Relaxed structures from a DFT study of Ta in place of Al at the 180° domain wall on (11-20) in wurtzite AlN

They can include metastable forms and reference structures, such as a clean host or a free molecule. Learned potentials proposed many of the starting structures, and made any amorphous part.

The defect with the wall at one place (Al119N120Ta, charge +2), relaxed in r2SCAN+rVV10:
240
Lattice="9.9454 0 0 0 10.7515 0 -0.0003 2.6871 23.3518" pbc="T T T"
N 2.797 2.966 0.816
Al 4.711 2.978 0.819
N 7.769 2.966 0.816
Al 9.684 2.977 0.818
N 0.311 4.738 0.816
Al 2.225 4.729 0.819
N 5.283 4.74 0.816
Al 7.197 4.729 0.819
N 2.797 8.342 0.816
N 7.769 8.342 0.816
Al 4.711 8.353 0.819
Al 9.684 8.352 0.818
N 0.311 10.114 0.813
Al 2.225 10.104 0.817
N 5.283 10.115 0.816
Al 7.197 10.104 0.817
N 2.809 0.274 2.345
Al 4.699 0.272 2.335
N 7.781 0.274 2.345
Al 9.671 0.272 2.33
N 0.323 2.055 2.345
Al 2.212 2.058 2.335
N 5.295 2.056 2.347
Al 7.184 2.058 2.334
N 2.809 5.649 2.347
Al 4.698 5.648 2.336
N 7.781 5.649 2.346
Al 9.671 5.647 2.334
N 0.323 7.431 2.345
Al 2.212 7.433 2.335
N 5.295 7.432 2.347
Al 7.184 7.433 2.335
N 2.805 2.957 3.896
Al 4.702 2.959 3.887
N 7.778 2.957 3.895
Al 9.675 2.959 3.883
N 0.319 4.747 3.894
Al 2.216 4.748 3.888
N 5.291 4.749 3.897
Al 7.188 4.748 3.887
N 2.805 8.333 3.896
Al 4.702 8.333 3.888
N 7.778 8.333 3.895
Al 9.674 8.332 3.882
N 0.32 10.122 3.887
Al 2.217 10.123 3.883
N 5.291 10.124 3.896
Al 7.187 10.122 3.883
N 0.319 2.057 5.445
Al 2.217 2.062 5.433
N 5.291 2.061 5.449
Al 7.187 2.062 5.431
N 2.805 5.646 5.449
Al 4.703 5.645 5.435
N 7.778 5.645 5.447
Al 9.675 5.644 5.429
N 0.32 7.434 5.442
Al 2.217 7.435 5.432
N 5.291 7.436 5.449
Al 7.188 7.435 5.431
N 2.806 11.023 5.445
Al 4.703 11.022 5.431
N 7.777 11.022 5.444
Al 9.673 11.021 5.414
N 2.801 2.955 7.003
Al 4.699 2.961 6.98
N 7.779 2.956 6.998
Al 9.673 2.964 6.967
N 0.319 4.747 6.996
Al 2.217 4.749 6.983
N 5.289 4.749 7.002
Al 7.185 4.749 6.98
N 2.803 8.333 7.002
Al 4.7 8.331 6.983
N 7.776 8.333 6.998
Al 9.671 8.33 6.968
N 0.322 10.122 6.98
Al 2.22 10.12 6.968
N 5.286 10.125 7.002
Al 7.179 10.118 6.968
Al 2.216 2.071 8.543
N 5.289 2.058 8.549
Al 7.172 2.063 8.526
Al 4.696 5.646 8.542
N 7.78 5.65 8.544
Al 9.669 5.648 8.524
N 0.328 7.428 8.531
Al 2.219 7.424 8.533
Al 7.176 7.429 8.529
N 2.807 11.03 8.547
Al 4.708 11.028 8.537
N 7.775 11.025 8.54
Al 9.645 11.045 8.457
N 0.317 2.058 8.556
N 2.807 5.644 8.552
N 5.289 7.435 8.552
Al 9.647 3.037 10.012
Al 9.661 8.277 10.043
N 0.293 10.085 10.017
Al 2.286 10.078 10.02
Al 7.193 10.088 10.039
N 2.795 2.959 10.096
Al 4.717 2.983 10.06
N 7.754 2.975 10.072
Al 2.229 4.736 10.074
N 5.275 4.745 10.085
N 0.309 4.762 10.077
Al 7.183 4.752 10.063
N 2.794 8.334 10.088
Al 4.724 8.341 10.076
N 7.767 8.332 10.077
N 5.284 10.124 10.096
N 4.842 2.044 11.715
Al 2.936 2.089 11.733
Al 7.785 2.102 11.707
N 9.773 2.141 11.711
Al 0.411 5.667 11.72
N 2.322 5.652 11.72
Al 5.381 5.661 11.723
N 7.299 5.652 11.714
Al 2.906 7.408 11.725
N 4.815 7.43 11.717
Al 7.857 7.415 11.723
N 9.784 7.442 11.717
Ta 0.309 11.036 11.704
N 2.279 11.035 11.723
Al 5.422 11.037 11.72
N 7.413 11.021 11.696
N 4.821 10.13 13.238
Al 0.44 3.02 13.307
N 2.318 2.96 13.252
Al 5.394 2.97 13.268
N 7.287 2.969 13.255
N 4.8 4.747 13.25
Al 2.915 4.761 13.256
Al 7.876 4.764 13.256
N 9.77 4.768 13.256
Al 0.438 8.261 13.279
N 2.317 8.339 13.251
Al 5.393 8.318 13.254
N 7.285 8.328 13.254
Al 2.941 10.098 13.3
Al 7.817 10.101 13.296
N 9.76 10.083 13.317
Al 2.916 2.067 14.826
N 4.806 2.064 14.802
Al 7.875 2.068 14.82
N 9.78 2.06 14.794
Al 0.421 5.646 14.832
N 2.316 5.644 14.802
Al 5.391 5.645 14.817
N 7.287 5.644 14.804
Al 2.912 7.429 14.827
N 4.804 7.44 14.801
Al 7.872 7.429 14.827
N 9.772 7.432 14.818
N 2.322 11.02 14.801
Al 5.391 11.03 14.829
N 7.29 11.025 14.809
Al 0.439 11.04 14.893
Al 0.419 2.963 16.382
N 2.313 2.956 16.353
Al 5.393 2.961 16.372
N 7.291 2.956 16.353
Al 2.906 4.749 16.37
N 4.802 4.749 16.353
Al 7.874 4.75 16.37
N 9.773 4.745 16.357
Al 0.42 8.328 16.382
N 2.315 8.334 16.354
Al 5.392 8.331 16.369
N 7.289 8.335 16.355
Al 2.912 10.119 16.382
N 4.804 10.125 16.352
Al 7.873 10.122 16.383
N 9.772 10.121 16.373
Al 2.905 2.062 17.922
N 4.801 2.06 17.904
Al 0.417 5.644 17.924
N 2.314 5.645 17.905
Al 5.39 5.645 17.919
N 7.287 5.645 17.905
Al 2.905 7.434 17.922
N 4.801 7.436 17.904
Al 7.875 7.435 17.923
N 9.773 7.434 17.91
Al 0.418 11.021 17.939
N 2.314 11.022 17.907
Al 5.39 11.022 17.923
N 7.286 11.022 17.91
Al 7.875 12.813 17.922
N 9.773 12.809 17.906
Al 0.417 2.958 19.469
N 2.314 2.957 19.457
Al 5.39 2.959 19.466
N 7.287 2.957 19.457
Al 2.904 4.748 19.466
N 4.8 4.748 19.457
Al 7.876 4.748 19.466
N 9.773 4.747 19.459
Al 0.417 8.331 19.47
N 2.314 8.333 19.457
Al 5.39 8.333 19.466
N 7.287 8.333 19.458
Al 2.905 10.122 19.469
N 4.8 10.124 19.457
Al 7.875 10.122 19.47
N 9.772 10.121 19.465
Al 0.421 5.646 21.019
N 2.311 5.649 21.006
Al 5.394 5.647 21.017
N 7.283 5.649 21.006
Al 2.908 7.433 21.018
N 4.797 7.431 21.006
Al 7.88 7.433 21.019
N 9.769 7.43 21.009
Al 0.421 11.023 21.023
N 2.311 11.025 21.007
Al 5.393 11.023 21.019
N 7.283 11.025 21.008
Al 2.908 12.809 21.018
N 4.797 12.807 21.006
Al 7.88 12.809 21.018
N 9.769 12.806 21.006
Al 0.408 2.977 22.534
N 2.323 2.966 22.536
Al 5.38 2.977 22.534
N 7.295 2.966 22.537
Al 2.895 4.728 22.534
N 4.809 4.739 22.537
Al 7.867 4.728 22.534
N 9.781 4.738 22.537
N 2.323 8.341 22.537
N 7.295 8.341 22.537
Al 0.408 8.351 22.536
Al 5.38 8.352 22.535
Al 2.895 10.103 22.535
N 4.809 10.114 22.537
Al 7.866 10.103 22.536
N 9.781 10.113 22.539

The defect with the wall at one place (Al119N120Ta, charge +2), relaxed in r2SCAN+rVV10:
240
Lattice="9.9454 0 0 0 10.7515 0 -0.0003 2.6871 23.3518" pbc="T T T"
N 2.805 2.966 0.818
Al 4.72 2.978 0.82
N 7.777 2.967 0.818
Al 9.692 2.977 0.82
N 0.319 4.738 0.818
Al 2.233 4.728 0.821
N 5.291 4.74 0.818
Al 7.205 4.729 0.821
N 2.805 8.342 0.818
N 7.777 8.342 0.819
Al 4.72 8.353 0.821
Al 9.692 8.352 0.821
N 0.319 10.114 0.816
Al 2.233 10.104 0.819
N 5.291 10.115 0.817
Al 7.205 10.104 0.819
N 2.817 0.274 2.346
Al 4.707 0.272 2.336
N 7.79 0.274 2.347
Al 9.679 0.272 2.332
N 0.331 2.055 2.348
Al 2.22 2.058 2.336
N 5.303 2.056 2.349
Al 7.192 2.058 2.337
N 2.817 5.649 2.349
Al 4.707 5.648 2.338
N 7.79 5.649 2.349
Al 9.679 5.647 2.336
N 0.331 7.43 2.347
Al 2.221 7.433 2.337
N 5.303 7.432 2.349
Al 7.192 7.433 2.337
N 2.813 2.957 3.897
Al 4.71 2.959 3.888
N 7.786 2.957 3.897
Al 9.683 2.958 3.886
N 0.327 4.747 3.896
Al 2.224 4.748 3.889
N 5.3 4.749 3.898
Al 7.196 4.748 3.889
N 2.814 8.333 3.897
Al 4.71 8.333 3.889
N 7.786 8.333 3.897
Al 9.683 8.332 3.885
N 0.328 10.122 3.89
Al 2.225 10.123 3.884
N 5.3 10.124 3.897
Al 7.195 10.123 3.885
N 0.327 2.058 5.448
Al 2.225 2.061 5.433
Al 7.195 2.062 5.433
N 2.813 5.645 5.449
Al 4.711 5.645 5.436
N 7.787 5.645 5.45
Al 9.683 5.644 5.431
N 0.328 7.434 5.445
Al 2.225 7.435 5.432
Al 7.196 7.434 5.433
N 2.814 11.022 5.445
Al 4.71 11.022 5.431
N 7.786 11.022 5.448
Al 9.682 11.021 5.416
N 5.299 2.061 5.45
N 5.3 7.437 5.45
N 2.809 2.956 7.001
Al 4.707 2.961 6.982
N 7.787 2.956 7.002
Al 9.681 2.963 6.973
N 0.327 4.745 6.998
Al 2.226 4.75 6.985
N 5.298 4.749 7.002
Al 7.194 4.75 6.985
N 2.811 8.335 7
Al 4.708 8.331 6.985
N 7.785 8.334 7.001
Al 9.68 8.329 6.973
N 0.328 10.121 6.982
Al 2.227 10.122 6.972
N 5.296 10.125 7.002
Al 7.189 10.119 6.972
Al 2.225 2.068 8.535
Al 7.184 2.068 8.529
Al 4.709 5.645 8.537
Al 9.679 5.646 8.523
N 0.328 7.432 8.537
Al 2.228 7.428 8.528
Al 7.188 7.429 8.527
N 2.81 11.025 8.545
Al 4.709 11.03 8.526
Al 9.661 11.04 8.461
N 0.321 2.06 8.56
N 5.294 2.064 8.553
N 2.813 5.644 8.551
N 7.784 5.644 8.552
N 5.296 7.44 8.554
N 7.778 11.02 8.554
Al 9.66 3.02 10.047
N 0.34 10.083 10.038
N 2.813 2.969 10.1
Al 4.706 2.97 10.087
N 7.782 2.96 10.102
N 5.3 4.747 10.105
N 0.33 4.768 10.099
Al 2.224 4.764 10.099
Al 7.185 4.761 10.099
N 2.815 8.328 10.101
Al 4.707 8.318 10.101
N 7.783 8.339 10.104
Al 9.662 8.261 10.076
Al 2.283 10.101 10.059
N 5.279 10.13 10.116
Al 7.158 10.098 10.055
N 5.257 2.044 11.64
N 0.327 2.141 11.644
Al 2.315 2.102 11.648
Al 7.163 2.09 11.622
N 2.8 5.652 11.641
Al 4.718 5.661 11.632
N 7.778 5.652 11.635
Al 9.689 5.667 11.636
N 0.316 7.442 11.638
Al 2.243 7.415 11.632
N 5.285 7.43 11.638
Al 7.194 7.408 11.63
Al 4.678 11.037 11.635
N 7.82 11.035 11.632
N 2.689 11.021 11.659
Ta 9.789 11.036 11.651
Al 0.453 3.037 13.343
N 2.346 2.975 13.284
Al 5.383 2.983 13.295
N 7.304 2.959 13.259
N 4.825 4.745 13.27
Al 7.87 4.736 13.281
Al 2.917 4.752 13.292
N 9.791 4.762 13.279
Al 0.439 8.277 13.312
N 2.333 8.333 13.278
Al 5.376 8.341 13.279
N 7.306 8.333 13.267
Al 2.908 10.088 13.316
N 4.817 10.124 13.259
Al 7.812 10.078 13.334
N 9.806 10.086 13.337
Al 2.928 2.063 14.829
N 4.811 2.058 14.807
Al 7.884 2.071 14.812
N 9.783 2.058 14.799
Al 0.43 5.648 14.831
N 2.319 5.65 14.811
Al 5.404 5.646 14.813
N 7.293 5.644 14.803
Al 2.924 7.429 14.826
N 4.811 7.435 14.803
Al 7.881 7.424 14.822
N 9.772 7.428 14.824
N 2.325 11.024 14.815
Al 5.392 11.028 14.819
N 7.293 11.03 14.808
Al 0.455 11.045 14.898
Al 0.426 2.964 16.388
N 2.321 2.956 16.357
Al 5.401 2.961 16.375
N 7.299 2.955 16.352
Al 2.915 4.749 16.375
N 4.811 4.749 16.353
Al 7.883 4.749 16.372
N 9.78 4.747 16.36
Al 0.428 8.33 16.387
N 2.323 8.333 16.357
Al 5.4 8.331 16.372
N 7.297 8.333 16.354
Al 2.921 10.118 16.387
N 4.814 10.125 16.353
Al 7.88 10.12 16.387
N 9.778 10.122 16.375
Al 2.912 2.062 17.924
N 4.809 2.06 17.906
Al 7.882 2.062 17.922
Al 0.425 5.644 17.926
N 2.321 5.645 17.909
Al 5.397 5.645 17.92
N 7.294 5.645 17.906
Al 2.912 7.434 17.924
N 4.809 7.436 17.906
Al 7.882 7.435 17.923
N 9.78 7.434 17.913
Al 0.426 11.021 17.941
N 2.322 11.021 17.911
Al 5.397 11.022 17.924
N 7.293 11.023 17.91
N 9.78 12.809 17.91
Al 0.425 2.958 19.471
N 2.321 2.957 19.46
Al 5.398 2.959 19.468
N 7.295 2.957 19.459
Al 2.912 4.748 19.469
N 4.808 4.748 19.459
Al 7.883 4.748 19.468
N 9.78 4.747 19.461
Al 0.425 8.331 19.473
N 2.322 8.332 19.461
Al 5.398 8.333 19.468
N 7.294 8.333 19.459
Al 2.913 10.122 19.472
N 4.808 10.124 19.459
Al 7.882 10.123 19.472
N 9.779 10.122 19.467
Al 0.429 5.647 21.021
N 2.318 5.649 21.009
Al 5.401 5.647 21.019
N 7.291 5.649 21.008
Al 2.915 7.433 21.021
N 4.805 7.431 21.008
Al 7.887 7.433 21.02
N 9.777 7.43 21.011
Al 0.429 11.023 21.025
N 2.318 11.025 21.01
Al 5.401 11.023 21.02
N 7.29 11.025 21.01
Al 2.916 12.809 21.02
N 4.805 12.807 21.008
Al 7.887 12.809 21.02
N 9.777 12.806 21.009
Al 0.416 2.977 22.536
N 2.331 2.966 22.538
Al 5.388 2.977 22.536
N 7.303 2.966 22.538
Al 2.903 4.728 22.536
N 4.817 4.739 22.539
Al 7.875 4.728 22.536
N 9.789 4.738 22.539
N 2.33 8.341 22.54
N 7.303 8.341 22.539
Al 0.416 8.351 22.538
Al 5.388 8.352 22.537
Al 2.903 10.103 22.538
N 4.817 10.114 22.539
Al 7.874 10.103 22.538
N 9.789 10.113 22.541

The defect with the wall at one place (Al119N120Ta, charge +2), relaxed in r2SCAN+rVV10:
240
Lattice="9.9454 0 0 0 10.7515 0 -0.0003 2.6871 23.3518" pbc="T T T"
N 2.805 2.966 0.818
Al 4.719 2.978 0.821
N 7.777 2.966 0.819
Al 9.692 2.977 0.82
N 0.319 4.739 0.819
Al 2.233 4.728 0.821
N 5.291 4.74 0.819
Al 7.205 4.728 0.821
N 2.805 8.342 0.819
N 7.777 8.342 0.819
Al 4.719 8.353 0.821
Al 9.691 8.352 0.821
N 0.318 10.114 0.816
Al 2.233 10.104 0.82
N 5.291 10.115 0.818
Al 7.205 10.104 0.82
N 2.816 0.274 2.348
Al 4.706 0.273 2.337
N 7.789 0.274 2.349
Al 9.678 0.272 2.333
N 0.33 2.056 2.349
Al 2.22 2.058 2.337
N 5.302 2.057 2.35
Al 7.192 2.058 2.338
N 2.816 5.649 2.349
Al 4.706 5.648 2.338
N 7.789 5.649 2.35
Al 9.678 5.647 2.337
N 0.33 7.431 2.348
Al 2.22 7.433 2.337
N 5.302 7.432 2.35
Al 7.192 7.433 2.338
N 2.812 2.957 3.898
Al 4.709 2.959 3.889
N 7.785 2.957 3.899
Al 9.681 2.959 3.887
N 0.326 4.748 3.897
Al 2.223 4.748 3.889
N 5.298 4.749 3.899
Al 7.195 4.748 3.89
N 2.812 8.333 3.898
Al 4.709 8.333 3.89
N 7.785 8.333 3.899
Al 9.681 8.332 3.886
N 0.327 10.123 3.893
Al 2.224 10.123 3.885
N 5.298 10.125 3.898
Al 7.194 10.123 3.887
N 0.325 2.058 5.45
Al 2.223 2.062 5.434
Al 7.193 2.062 5.435
N 2.812 5.646 5.45
Al 4.709 5.646 5.437
Al 9.681 5.645 5.432
N 0.326 7.435 5.447
Al 2.224 7.435 5.434
Al 7.194 7.435 5.434
N 2.811 11.022 5.447
Al 4.708 11.023 5.433
Al 9.68 11.022 5.419
N 5.297 2.061 5.452
N 7.785 5.645 5.451
N 5.297 7.437 5.452
N 7.784 11.022 5.45
N 2.807 2.957 7.002
Al 4.705 2.962 6.983
N 7.783 2.956 7.006
Al 9.678 2.964 6.973
N 0.325 4.747 6.999
N 5.296 4.749 7.003
Al 7.191 4.749 6.986
Al 2.224 4.75 6.985
N 2.809 8.335 7.001
Al 4.706 8.332 6.986
N 7.782 8.334 7.003
Al 9.677 8.329 6.974
N 0.325 10.122 6.988
Al 2.224 10.122 6.974
N 5.294 10.126 7.003
Al 7.186 10.12 6.974
Al 2.223 2.069 8.536
Al 7.181 2.068 8.536
Al 4.706 5.644 8.54
Al 9.678 5.646 8.526
N 0.325 7.435 8.54
Al 2.226 7.431 8.531
Al 7.185 7.429 8.53
N 2.803 11.025 8.547
Al 4.703 11.029 8.528
Al 9.66 11.042 8.468
N 0.318 2.061 8.56
N 5.291 2.063 8.555
N 2.809 5.646 8.551
N 7.783 5.645 8.554
N 5.294 7.439 8.555
N 7.778 11.02 8.558
Al 9.66 3.018 10.045
Al 7.144 10.095 10.046
N 2.805 2.964 10.101
Al 4.704 2.97 10.085
N 7.777 2.955 10.111
N 0.324 4.77 10.102
Al 2.225 4.765 10.094
N 5.293 4.753 10.107
Al 7.185 4.764 10.096
N 2.805 8.324 10.106
Al 4.704 8.315 10.098
N 7.777 8.335 10.107
Al 9.66 8.262 10.076
N 0.335 10.1 10.062
Al 2.292 10.106 10.068
N 5.267 10.13 10.112
N 0.345 2.128 11.662
Al 2.29 2.107 11.664
N 5.275 2.056 11.66
Al 7.146 2.121 11.665
Al 4.703 5.644 11.662
N 7.787 5.649 11.656
Al 9.674 5.648 11.66
N 2.811 5.65 11.658
N 0.325 7.444 11.653
Al 2.223 7.43 11.662
N 5.297 7.435 11.658
Al 7.182 7.427 11.662
N 2.752 11.028 11.662
Al 4.684 11.025 11.662
N 7.776 11.022 11.663
Ta 9.724 11.027 11.669
N 2.8 2.974 13.204
Al 4.718 2.99 13.207
N 7.78 2.967 13.19
Al 9.679 3.041 13.247
Al 2.242 4.748 13.199
N 5.289 4.745 13.19
Al 7.199 4.744 13.194
N 0.323 4.769 13.194
N 2.796 8.329 13.197
Al 4.714 8.33 13.194
N 7.782 8.339 13.189
Al 9.686 8.279 13.212
N 0.335 10.084 13.245
Al 2.321 10.095 13.24
N 5.254 10.119 13.192
Al 7.149 10.066 13.236
Al 7.866 2.037 14.845
N 9.794 2.05 14.818
N 4.824 2.059 14.824
N 7.307 5.65 14.824
N 2.339 5.653 14.831
Al 5.391 5.662 14.844
N 4.826 7.43 14.824
N 9.789 7.424 14.84
N 2.345 11.033 14.836
N 7.301 11.021 14.816
Al 2.915 2.056 14.854
Al 0.429 5.667 14.857
Al 2.913 7.41 14.855
Al 7.869 7.409 14.856
Al 5.379 11.049 14.855
Al 0.454 11.062 14.918
Al 0.432 2.966 16.378
N 2.32 2.961 16.36
Al 5.407 2.963 16.372
N 7.297 2.957 16.354
Al 2.921 4.747 16.372
N 4.809 4.744 16.357
Al 7.888 4.746 16.366
N 9.779 4.742 16.357
Al 0.434 8.331 16.379
N 2.323 8.338 16.358
Al 5.405 8.333 16.37
N 7.294 8.338 16.358
Al 2.928 10.116 16.387
N 4.811 10.121 16.36
Al 7.887 10.119 16.371
N 9.78 10.118 16.368
N 4.812 2.06 17.906
Al 0.427 5.644 17.926
N 2.324 5.644 17.908
Al 5.401 5.645 17.923
N 7.298 5.643 17.905
Al 2.915 7.433 17.927
N 4.811 7.436 17.906
Al 7.886 7.434 17.925
N 9.783 7.435 17.91
Al 0.428 11.021 17.94
N 2.324 11.021 17.91
Al 5.402 11.023 17.927
N 7.299 11.02 17.905
Al 2.916 12.812 17.927
Al 7.886 12.811 17.924
N 9.784 12.81 17.906
Al 0.427 2.958 19.469
N 2.323 2.956 19.46
Al 5.4 2.958 19.468
N 7.297 2.956 19.458
Al 2.913 4.747 19.468
N 4.81 4.748 19.459
Al 7.885 4.747 19.467
N 9.782 4.747 19.46
Al 0.427 8.331 19.471
N 2.324 8.332 19.46
Al 5.399 8.332 19.468
N 7.296 8.332 19.46
Al 2.914 10.122 19.472
N 4.811 10.124 19.46
Al 7.885 10.122 19.469
N 9.781 10.121 19.465
Al 0.43 5.646 21.02
N 2.32 5.648 21.009
Al 5.403 5.647 21.02
N 7.292 5.648 21.008
Al 2.917 7.432 21.021
N 4.806 7.431 21.009
Al 7.889 7.432 21.02
N 9.778 7.43 21.01
Al 0.43 11.022 21.024
N 2.32 11.024 21.01
Al 5.403 11.023 21.021
N 7.292 11.024 21.008
Al 2.917 12.809 21.021
N 4.806 12.807 21.008
Al 7.889 12.809 21.02
N 9.779 12.806 21.008
Al 0.417 2.976 22.536
N 2.331 2.966 22.539
Al 5.389 2.977 22.536
N 7.304 2.965 22.539
Al 2.903 4.728 22.537
N 4.818 4.739 22.54
Al 7.875 4.728 22.536
N 9.79 4.738 22.539
N 2.331 8.341 22.54
N 7.304 8.341 22.54
Al 0.416 8.351 22.538
Al 5.389 8.352 22.537
Al 2.903 10.103 22.538
N 4.818 10.114 22.54
Al 7.875 10.103 22.537
N 9.79 10.113 22.541

The defect with the wall at one place (Al119N120Ta, charge +2), relaxed in r2SCAN+rVV10:
240
Lattice="9.9454 0 0 0 10.7515 0 -0.0003 2.6871 23.3518" pbc="T T T"
N 2.806 2.966 0.818
Al 4.721 2.977 0.821
N 7.778 2.966 0.819
Al 9.693 2.977 0.82
N 0.32 4.739 0.819
Al 2.234 4.728 0.821
N 5.292 4.74 0.819
Al 7.206 4.728 0.821
N 2.806 8.342 0.819
N 7.778 8.342 0.819
Al 4.721 8.353 0.821
Al 9.693 8.352 0.821
N 0.32 10.114 0.816
Al 2.235 10.104 0.819
N 5.292 10.115 0.818
Al 7.206 10.104 0.82
N 2.817 0.274 2.347
Al 4.707 0.273 2.337
N 7.789 0.274 2.349
Al 9.679 0.272 2.333
N 0.33 2.056 2.349
Al 2.22 2.058 2.337
N 5.303 2.057 2.35
Al 7.192 2.058 2.337
N 2.817 5.649 2.349
Al 4.706 5.648 2.338
N 7.789 5.649 2.35
Al 9.679 5.647 2.337
N 0.331 7.431 2.348
Al 2.22 7.433 2.337
Al 7.192 7.433 2.338
N 5.303 7.432 2.35
N 2.812 2.958 3.897
Al 4.709 2.959 3.889
N 7.785 2.957 3.899
Al 9.681 2.959 3.886
N 0.326 4.748 3.898
Al 2.223 4.748 3.889
N 5.298 4.749 3.899
Al 7.195 4.748 3.89
N 2.812 8.333 3.898
Al 4.709 8.334 3.89
N 7.785 8.333 3.899
Al 9.681 8.332 3.886
N 0.327 10.122 3.892
Al 2.224 10.123 3.885
N 5.298 10.125 3.898
Al 7.194 10.123 3.887
N 0.324 2.058 5.449
Al 2.223 2.062 5.433
Al 7.192 2.062 5.435
N 2.811 5.646 5.45
Al 4.708 5.646 5.437
Al 9.681 5.645 5.432
N 0.325 7.435 5.447
Al 2.223 7.435 5.433
Al 7.193 7.435 5.434
N 2.811 11.023 5.446
Al 4.707 11.023 5.432
N 7.784 11.022 5.45
Al 9.679 11.022 5.418
N 5.296 2.061 5.451
N 7.784 5.645 5.452
N 5.297 7.437 5.452
N 2.806 2.957 7.001
Al 4.704 2.962 6.983
N 7.782 2.956 7.005
Al 9.677 2.965 6.973
N 0.324 4.747 7
N 5.295 4.749 7.003
Al 7.19 4.75 6.986
Al 2.222 4.75 6.985
N 2.807 8.335 7.001
Al 4.705 8.332 6.986
N 7.78 8.335 7.003
Al 9.675 8.329 6.974
N 0.324 10.121 6.986
Al 2.223 10.122 6.973
N 5.293 10.126 7.003
Al 7.185 10.12 6.974
Al 2.221 2.069 8.534
Al 7.179 2.069 8.535
Al 4.704 5.644 8.54
Al 9.675 5.647 8.526
N 0.323 7.435 8.541
Al 2.223 7.431 8.531
Al 7.183 7.43 8.531
N 2.803 11.026 8.544
Al 4.702 11.03 8.527
Al 9.658 11.043 8.464
N 0.316 2.062 8.558
N 5.289 2.064 8.554
N 2.807 5.645 8.551
N 7.781 5.645 8.554
N 5.291 7.439 8.555
N 7.775 11.021 8.557
Al 9.659 3.017 10.046
Al 7.144 10.097 10.049
N 2.803 2.965 10.099
Al 4.702 2.969 10.086
N 7.775 2.958 10.11
N 0.321 4.77 10.103
Al 2.223 4.765 10.096
N 5.29 4.752 10.108
Al 7.182 4.766 10.098
N 2.802 8.324 10.106
Al 4.702 8.314 10.1
N 7.774 8.336 10.108
Al 9.658 8.261 10.078
N 0.335 10.099 10.055
Al 2.29 10.107 10.066
N 5.266 10.129 10.112
N 0.336 2.128 11.659
Al 2.291 2.106 11.659
N 5.267 2.06 11.66
Al 7.146 2.123 11.659
N 2.802 5.645 11.66
Al 4.701 5.643 11.659
N 7.779 5.647 11.661
Al 9.673 5.646 11.659
Al 2.221 7.432 11.659
N 5.289 7.439 11.661
Al 7.179 7.431 11.659
N 0.315 7.451 11.661
N 2.742 11.021 11.662
Al 4.685 11.022 11.66
N 7.779 11.021 11.66
Ta 9.727 11.024 11.661
N 2.812 2.969 13.218
Al 4.703 2.971 13.237
N 7.783 2.96 13.208
N 5.298 4.748 13.21
N 0.329 4.766 13.215
Al 2.223 4.762 13.227
Al 7.183 4.762 13.225
N 2.81 8.327 13.214
Al 4.702 8.317 13.224
N 7.782 8.338 13.213
Al 9.659 8.265 13.247
N 5.275 10.126 13.209
Al 9.659 3.019 13.28
N 0.343 10.094 13.267
Al 2.287 10.103 13.259
Al 7.147 10.093 13.28
N 0.322 2.057 14.739
N 5.288 2.055 14.744
N 2.806 5.652 14.748
N 7.782 5.65 14.744
N 5.289 7.43 14.744
N 7.784 11.029 14.743
Al 7.196 2.045 14.757
Al 2.242 2.051 14.759
Al 4.72 5.663 14.754
Al 9.694 5.666 14.768
N 0.324 7.426 14.759
Al 2.241 7.411 14.764
Al 7.198 7.406 14.761
N 2.8 11.034 14.757
Al 4.716 11.049 14.767
Al 9.685 11.064 14.827
Al 0.428 2.983 16.409
N 2.337 2.965 16.378
Al 5.394 2.98 16.401
N 7.311 2.961 16.374
Al 2.911 4.73 16.398
N 4.825 4.741 16.376
Al 7.877 4.726 16.398
N 9.794 4.738 16.38
Al 0.426 8.35 16.41
N 2.338 8.342 16.379
Al 5.39 8.35 16.398
N 7.307 8.336 16.376
Al 2.913 10.101 16.411
N 4.827 10.118 16.377
Al 7.869 10.094 16.412
N 9.79 10.111 16.396
Al 0.434 5.646 17.921
N 2.323 5.648 17.909
Al 5.406 5.646 17.918
N 7.296 5.647 17.909
Al 2.921 7.432 17.921
N 4.809 7.432 17.909
Al 7.891 7.43 17.92
N 9.782 7.43 17.913
Al 0.436 11.023 17.934
N 2.324 11.025 17.913
Al 5.406 11.024 17.922
N 7.295 11.025 17.912
Al 2.922 12.81 17.921
N 4.81 12.808 17.908
Al 7.892 12.809 17.919
N 9.783 12.805 17.908
Al 0.43 2.958 19.471
N 2.326 2.956 19.458
Al 5.403 2.958 19.47
N 7.3 2.955 19.458
Al 2.916 4.747 19.47
N 4.813 4.748 19.458
Al 7.888 4.746 19.47
N 9.785 4.747 19.459
Al 0.43 8.332 19.474
N 2.326 8.331 19.459
Al 5.403 8.333 19.47
N 7.299 8.331 19.458
Al 2.917 10.121 19.474
N 4.813 10.124 19.459
Al 7.888 10.121 19.474
N 9.785 10.123 19.464
Al 0.432 5.646 21.02
N 2.321 5.649 21.008
Al 5.404 5.646 21.019
N 7.294 5.648 21.008
Al 2.918 7.433 21.02
N 4.808 7.431 21.009
Al 7.89 7.432 21.02
N 9.78 7.43 21.01
Al 0.432 11.022 21.024
N 2.322 11.025 21.01
Al 5.404 11.023 21.02
N 7.294 11.024 21.01
Al 2.918 12.809 21.019
N 4.808 12.807 21.008
Al 7.89 12.809 21.019
N 9.78 12.806 21.008
Al 0.418 2.977 22.536
N 2.333 2.966 22.538
Al 5.391 2.977 22.537
N 7.305 2.965 22.539
Al 2.905 4.728 22.537
N 4.819 4.739 22.539
Al 7.877 4.727 22.537
N 9.791 4.738 22.539
N 2.333 8.341 22.54
N 7.305 8.341 22.54
Al 0.418 8.351 22.538
Al 5.391 8.352 22.537
Al 2.905 10.103 22.538
N 4.819 10.114 22.54
Al 7.877 10.103 22.538
N 9.791 10.113 22.541
